Relaxed structures: Sc2PCl3

In Sc2PCl3, one Sc atom in 8 was replaced by Hf or Pb. All runs used one cell of 24 atoms, in which the atoms and the lattice relaxed.

Hf substituting for Sc in Sc2PCl3 (P4/mmm), 1 in 8, relaxed in PBEsol (Quantum ESPRESSO):
{"group": "Immm", "cell": {"a": 9.914, "b": 10.263, "c": 10.304}, "sites": [["Cl", "4e", 0.2494, 0.5, 0.5], ["Cl", "4f", 0.2471, 0, 0.5], ["Cl", "4i", 0, 0, 0.2521], ["Cl", "4j", 0, 0.5, 0.2494], ["Cl", "8k", 0.25, 0.25, 0.25], ["Hf", "2c", 0, 0, 0.5], ["P", "4g", 0, 0.2506, 0], ["P", "4h", 0, 0.2471, 0.5], ["Sc", "2a", 0, 0, 0], ["Sc", "2b", 0, 0.5, 0.5], ["Sc", "2d", 0, 0.5, 0], ["Sc", "8l", 0, 0.2504, 0.2491]]}

Pb substituting for Sc in Sc2PCl3 (P4/mmm), 1 in 8, relaxed in PBEsol (Quantum ESPRESSO):
{"group": "Immm", "cell": {"a": 10.031, "b": 10.46, "c": 10.594}, "sites": [["Cl", "4e", 0.2492, 0, 0], ["Cl", "4f", 0.2321, 0, 0.5], ["Cl", "4g", 0, 0.2363, 0], ["Cl", "4h", 0, 0.2502, 0.5], ["Cl", "8k", 0.25, 0.25, 0.25], ["P", "4i", 0, 0, 0.2489], ["P", "4j", 0, 0.5, 0.264], ["Pb", "2d", 0, 0.5, 0], ["Sc", "2a", 0, 0, 0], ["Sc", "2b", 0, 0.5, 0.5], ["Sc", "2c", 0, 0, 0.5], ["Sc", "8l", 0, 0.2486, 0.2544]]}
